Relaxed structures from a DFT study of Co(CO)3(NO) adsorbed on Si(100)-(2×1), with one Cl on each dimer atom

They can include metastable forms and reference structures, such as a clean host or a free molecule. Learned potentials proposed many of the starting structures, and made any amorphous part.

A slab (C3Cl8CoH16NO4Si56), relaxed in r2SCAN+rVV10 with the first 32 atoms held:
89
Lattice="10.8715 0 0 0 10.8715 0 0 0 32" pbc="T T F"
H 0.805 0.805 5.004
H 6.24 0.804 5
H 1.913 1.913 5.004
H 7.35 1.914 5
H 3.523 3.523 5.004
H 8.958 3.522 5
H 4.63 4.63 5.004
H 10.068 4.632 5
H 0.804 6.24 5
H 6.241 6.241 5.004
H 7.348 7.348 5.004
H 1.914 7.35 5
H 3.522 8.958 5
H 8.959 8.959 5.004
H 4.632 10.068 5
H 10.066 10.066 5.004
Si 0 0 5.927
Si 5.436 0 5.927
Si 2.718 2.718 5.927
Si 8.154 2.718 5.927
Si 0 5.436 5.927
Si 5.436 5.436 5.927
Si 2.718 8.154 5.927
Si 8.154 8.154 5.927
Si 4.077 1.359 7.286
Si 9.513 1.359 7.286
Si 1.359 4.077 7.286
Si 6.795 4.077 7.286
Si 4.077 6.795 7.286
Si 9.513 6.795 7.286
Si 1.359 9.513 7.286
Si 6.795 9.513 7.286
Si 8.132 0.022 8.643
Si 5.458 2.696 8.642
Si 10.85 2.74 8.643
Si 8.176 5.414 8.642
Si 2.696 5.458 8.643
Si 0.021 8.133 8.643
Si 5.415 8.176 8.643
Si 2.74 10.85 8.642
Si 1.359 1.358 9.921
Si 4.078 4.077 9.921
Si 6.798 6.796 9.922
Si 9.512 9.514 9.924
Si 6.795 1.36 10.078
Si 9.511 4.077 10.077
Si 1.358 6.796 10.076
Si 4.078 9.515 10.076
Si 0 0.001 11.246
Si 2.719 2.717 11.24
Si 5.439 5.436 11.241
Si 8.155 8.155 11.248
Si 5.437 0.001 11.476
Si 8.153 2.719 11.476
Si 10.869 5.438 11.472
Si 2.717 8.157 11.471
Si 9.578 1.294 12.728
Si 4.012 1.427 12.725
Si 1.422 4.011 12.715
Si 6.729 4.144 12.727
Si 4.145 6.733 12.715
Si 9.447 6.861 12.73
Si 6.861 9.448 12.729
Si 1.294 9.58 12.727
Si 2.215 0.507 13.938
Si 0.505 2.219 13.936
Si 4.929 3.226 13.938
Si 3.22 4.935 13.916
Si 7.648 5.941 13.941
Si 5.936 7.651 13.939
Si 10.372 8.657 13.943
Si 8.658 10.368 13.943
Cl 2.714 5.451 15.848
Cl 2.71 0.01 15.87
Cl 0.013 2.73 15.87
Cl 5.407 2.751 15.882
Cl 8.143 5.45 15.877
Cl 5.424 8.146 15.872
Cl 0.005 8.161 15.88
Cl 8.159 10.868 15.877
O 10.677 5.372 18.122
O 3.161 8.877 18.392
N 0.767 5.76 18.622
C 2.766 7.871 18.759
O 4.472 4.563 19.003
C 3.57 5.247 19.141
Co 2.142 6.302 19.328
C 2.065 6.543 21.093
O 1.994 6.69 22.222

A slab (C3Cl8CoH16NO4Si56), relaxed in r2SCAN+rVV10 with the first 32 atoms held:
89
Lattice="10.8715 0 0 0 10.8715 0 0 0 32" pbc="T T F"
H 0.805 0.805 5.004
H 6.24 0.804 5
H 1.913 1.913 5.004
H 7.35 1.914 5
H 3.523 3.523 5.004
H 8.958 3.522 5
H 4.63 4.63 5.004
H 10.068 4.632 5
H 0.804 6.24 5
H 6.241 6.241 5.004
H 7.348 7.348 5.004
H 1.914 7.35 5
H 3.522 8.958 5
H 8.959 8.959 5.004
H 4.632 10.068 5
H 10.066 10.066 5.004
Si 0 0 5.927
Si 5.436 0 5.927
Si 2.718 2.718 5.927
Si 8.154 2.718 5.927
Si 0 5.436 5.927
Si 5.436 5.436 5.927
Si 2.718 8.154 5.927
Si 8.154 8.154 5.927
Si 4.077 1.359 7.286
Si 9.513 1.359 7.286
Si 1.359 4.077 7.286
Si 6.795 4.077 7.286
Si 4.077 6.795 7.286
Si 9.513 6.795 7.286
Si 1.359 9.513 7.286
Si 6.795 9.513 7.286
Si 8.132 0.022 8.643
Si 5.458 2.696 8.643
Si 10.85 2.74 8.643
Si 8.176 5.414 8.643
Si 2.697 5.457 8.643
Si 0.022 8.132 8.643
Si 5.414 8.175 8.642
Si 2.74 10.85 8.643
Si 1.36 1.36 9.922
Si 4.078 4.077 9.922
Si 6.795 6.794 9.921
Si 9.514 9.513 9.922
Si 6.796 1.359 10.078
Si 9.513 4.077 10.077
Si 1.36 6.795 10.077
Si 4.078 9.513 10.077
Si 0 0.002 11.244
Si 2.719 2.718 11.244
Si 5.438 5.435 11.245
Si 8.154 8.153 11.242
Si 5.437 0 11.474
Si 8.155 2.718 11.475
Si 0.002 5.435 11.473
Si 2.72 8.153 11.473
Si 9.58 1.294 12.728
Si 4.013 1.425 12.725
Si 1.427 4.011 12.725
Si 6.731 4.142 12.727
Si 4.144 6.729 12.724
Si 9.447 6.859 12.722
Si 6.861 9.446 12.723
Si 1.295 9.579 12.722
Si 2.216 0.504 13.935
Si 0.505 2.216 13.941
Si 4.933 3.222 13.939
Si 3.223 4.934 13.938
Si 7.652 5.94 13.939
Si 5.941 7.65 13.937
Si 10.368 8.658 13.93
Si 8.657 10.368 13.938
Cl 0.016 2.716 15.876
Cl 5.427 2.723 15.875
Cl 2.723 5.432 15.872
Cl 8.155 5.447 15.874
Cl 0.001 8.153 15.864
Cl 5.445 8.151 15.87
Cl 2.719 10.869 15.869
Cl 8.16 10.858 15.874
O 10.863 0.048 18.122
N 0.702 10.169 18.625
O 1.196 6.29 18.683
O 4.55 9.453 18.726
C 1.413 7.381 18.941
C 3.444 9.297 18.965
Co 1.714 9.093 19.334
C 1.709 9.083 21.117
O 1.69 9.093 22.258

A slab (C3Cl8CoH16NO4Si56), relaxed in r2SCAN+rVV10 with the first 32 atoms held:
89
Lattice="10.8715 0 0 0 10.8715 0 0 0 32" pbc="T T F"
H 0.805 0.805 5.004
H 6.24 0.804 5
H 1.913 1.913 5.004
H 7.35 1.914 5
H 3.523 3.523 5.004
H 8.958 3.522 5
H 4.63 4.63 5.004
H 10.068 4.632 5
H 0.804 6.24 5
H 6.241 6.241 5.004
H 7.348 7.348 5.004
H 1.914 7.35 5
H 3.522 8.958 5
H 8.959 8.959 5.004
H 4.632 10.068 5
H 10.066 10.066 5.004
Si 0 0 5.927
Si 5.436 0 5.927
Si 2.718 2.718 5.927
Si 8.154 2.718 5.927
Si 0 5.436 5.927
Si 5.436 5.436 5.927
Si 2.718 8.154 5.927
Si 8.154 8.154 5.927
Si 4.077 1.359 7.286
Si 9.513 1.359 7.286
Si 1.359 4.077 7.286
Si 6.795 4.077 7.286
Si 4.077 6.795 7.286
Si 9.513 6.795 7.286
Si 1.359 9.513 7.286
Si 6.795 9.513 7.286
Si 8.132 0.022 8.642
Si 5.458 2.696 8.643
Si 10.85 2.74 8.642
Si 8.176 5.414 8.643
Si 2.697 5.457 8.643
Si 0.023 8.132 8.643
Si 5.414 8.176 8.642
Si 2.74 10.851 8.643
Si 1.36 1.362 9.922
Si 4.077 4.076 9.924
Si 6.793 6.795 9.922
Si 9.513 9.513 9.921
Si 6.795 1.359 10.078
Si 9.513 4.075 10.077
Si 1.361 6.794 10.076
Si 4.079 9.513 10.077
Si 0 0.003 11.241
Si 2.719 2.719 11.248
Si 5.436 5.435 11.246
Si 8.152 8.155 11.241
Si 5.437 0.001 11.476
Si 8.154 2.717 11.476
Si 0.002 5.433 11.472
Si 2.721 8.152 11.471
Si 9.579 1.293 12.726
Si 4.012 1.425 12.729
Si 1.425 4.011 12.73
Si 6.729 4.142 12.727
Si 4.144 6.73 12.727
Si 9.446 6.857 12.715
Si 6.862 9.447 12.725
Si 1.297 9.58 12.715
Si 2.215 0.499 13.938
Si 0.505 2.211 13.94
Si 4.932 3.223 13.943
Si 3.221 4.936 13.943
Si 7.654 5.94 13.936
Si 5.943 7.65 13.938
Si 10.371 8.655 13.918
Si 8.661 10.365 13.938
Cl 0.013 2.705 15.876
Cl 5.431 2.723 15.877
Cl 2.724 5.44 15.881
Cl 8.164 5.448 15.87
Cl 0.012 8.15 15.85
Cl 5.446 8.145 15.87
Cl 8.186 10.841 15.883
Cl 2.709 10.859 15.871
O 10.754 5.188 18.118
O 3.389 8.543 18.36
N 0.278 6.146 18.62
C 2.389 8.144 18.739
O 9.956 9.845 19.046
C 10.643 8.943 19.167
Co 0.83 7.515 19.328
C 1.102 7.425 21.089
O 1.271 7.346 22.214

A slab (C3Cl8CoH16NO4Si56), relaxed in r2SCAN+rVV10 with the first 32 atoms held:
89
Lattice="10.8715 0 0 0 10.8715 0 0 0 32" pbc="T T F"
H 0.805 0.805 5.004
H 6.24 0.804 5
H 1.913 1.913 5.004
H 7.35 1.914 5
H 3.523 3.523 5.004
H 8.958 3.522 5
H 4.63 4.63 5.004
H 10.068 4.632 5
H 0.804 6.24 5
H 6.241 6.241 5.004
H 7.348 7.348 5.004
H 1.914 7.35 5
H 3.522 8.958 5
H 8.959 8.959 5.004
H 4.632 10.068 5
H 10.066 10.066 5.004
Si 0 0 5.927
Si 5.436 0 5.927
Si 2.718 2.718 5.927
Si 8.154 2.718 5.927
Si 0 5.436 5.927
Si 5.436 5.436 5.927
Si 2.718 8.154 5.927
Si 8.154 8.154 5.927
Si 4.077 1.359 7.286
Si 9.513 1.359 7.286
Si 1.359 4.077 7.286
Si 6.795 4.077 7.286
Si 4.077 6.795 7.286
Si 9.513 6.795 7.286
Si 1.359 9.513 7.286
Si 6.795 9.513 7.286
Si 8.132 0.022 8.643
Si 5.458 2.696 8.642
Si 10.849 2.741 8.643
Si 8.174 5.416 8.643
Si 2.696 5.458 8.643
Si 0.022 8.132 8.642
Si 5.414 8.176 8.643
Si 2.74 10.85 8.643
Si 1.359 1.36 9.921
Si 4.079 4.078 9.922
Si 6.794 6.796 9.924
Si 9.512 9.511 9.922
Si 6.793 1.359 10.077
Si 9.511 4.079 10.076
Si 1.359 6.796 10.077
Si 4.077 9.513 10.078
Si 0 -0.001 11.241
Si 2.719 2.718 11.241
Si 5.435 5.437 11.247
Si 8.152 8.155 11.246
Si 5.435 0 11.475
Si 8.15 2.721 11.472
Si 10.869 5.439 11.472
Si 2.718 8.155 11.475
Si 9.575 1.293 12.717
Si 4.011 1.426 12.725
Si 1.425 4.015 12.717
Si 6.727 4.143 12.728
Si 4.141 6.73 12.728
Si 9.447 6.862 12.727
Si 6.86 9.448 12.728
Si 1.292 9.579 12.724
Si 2.212 0.506 13.935
Si 0.503 2.216 13.92
Si 4.928 3.223 13.94
Si 3.217 4.933 13.939
Si 7.652 5.938 13.942
Si 5.94 7.65 13.942
Si 10.367 8.662 13.94
Si 8.657 10.373 13.938
Cl 2.693 0.025 15.878
Cl 8.163 0.014 15.871
Cl 0.002 2.718 15.857
Cl 5.426 2.73 15.873
Cl 2.703 5.427 15.871
Cl 8.153 5.438 15.878
Cl 5.442 8.148 15.877
Cl 10.86 8.164 15.872
O 7.712 2.614 18.252
O 0.078 5.913 18.274
C 8.723 2.896 18.7
C 10.684 4.894 18.714
O 1.42 1.372 18.971
N 0.605 2.16 19.164
Co 10.315 3.291 19.398
C 9.901 3.681 21.089
O 9.649 3.918 22.176

A slab (C3Cl8CoH16NO4Si56), relaxed in r2SCAN+rVV10 with the first 32 atoms held:
89
Lattice="10.8715 0 0 0 10.8715 0 0 0 32" pbc="T T F"
H 0.805 0.805 5.004
H 6.24 0.804 5
H 1.913 1.913 5.004
H 7.35 1.914 5
H 3.523 3.523 5.004
H 8.958 3.522 5
H 4.63 4.63 5.004
H 10.068 4.632 5
H 0.804 6.24 5
H 6.241 6.241 5.004
H 7.348 7.348 5.004
H 1.914 7.35 5
H 3.522 8.958 5
H 8.959 8.959 5.004
H 4.632 10.068 5
H 10.066 10.066 5.004
Si 0 0 5.927
Si 5.436 0 5.927
Si 2.718 2.718 5.927
Si 8.154 2.718 5.927
Si 0 5.436 5.927
Si 5.436 5.436 5.927
Si 2.718 8.154 5.927
Si 8.154 8.154 5.927
Si 4.077 1.359 7.286
Si 9.513 1.359 7.286
Si 1.359 4.077 7.286
Si 6.795 4.077 7.286
Si 4.077 6.795 7.286
Si 9.513 6.795 7.286
Si 1.359 9.513 7.286
Si 6.795 9.513 7.286
Si 8.135 0.015 8.643
Si 5.46 2.693 8.639
Si 10.867 2.735 8.629
Si 8.152 5.433 8.642
Si 2.696 5.463 8.645
Si 0.019 8.133 8.646
Si 2.741 10.848 8.639
Si 5.417 8.168 8.658
Si 1.362 1.349 9.924
Si 4.083 4.079 9.915
Si 9.503 9.502 9.934
Si 9.535 4.104 10.014
Si 6.769 6.779 9.978
Si 6.792 1.35 10.07
Si 1.366 6.809 10.082
Si 4.071 9.515 10.078
Si 2.723 2.728 11.225
Si 0.014 10.849 11.248
Si 5.414 5.383 11.313
Si 8.135 8.165 11.282
Si 8.223 2.716 11.376
Si 10.843 5.461 11.447
Si 5.416 0.006 11.482
Si 2.73 8.156 11.494
Si 1.372 3.99 12.648
Si 9.573 1.294 12.678
Si 3.991 1.455 12.722
Si 6.875 4.105 12.672
Si 4.11 6.704 12.777
Si 9.466 6.9 12.76
Si 6.815 9.451 12.765
Si 1.301 9.581 12.765
Si 0.471 2.218 13.904
Si 7.684 5.931 13.933
Si 8.623 10.417 13.915
Si 2.201 0.535 13.951
Si 5.364 2.901 13.978
Si 5.932 7.611 13.965
Si 10.324 8.743 13.974
Si 2.696 5.297 14.056
O 4.801 4.33 14.611
Cl 1.285 6.377 15.059
N 3.486 4.344 15.289
Cl 5.894 1.742 15.571
Cl 10.783 2.741 15.819
Cl 2.66 0.073 15.91
Cl 8.193 5.41 15.858
Cl 5.438 8.044 15.922
Cl 8.354 10.863 15.904
Cl 10.539 8.597 16.029
Co 3.368 3.903 17.028
C 1.865 4.699 17.531
C 5.01 4.229 17.574
O 6 4.533 18.054
O 1.002 5.221 18.069
C 3.152 2.707 18.287
O 3.013 1.873 19.054
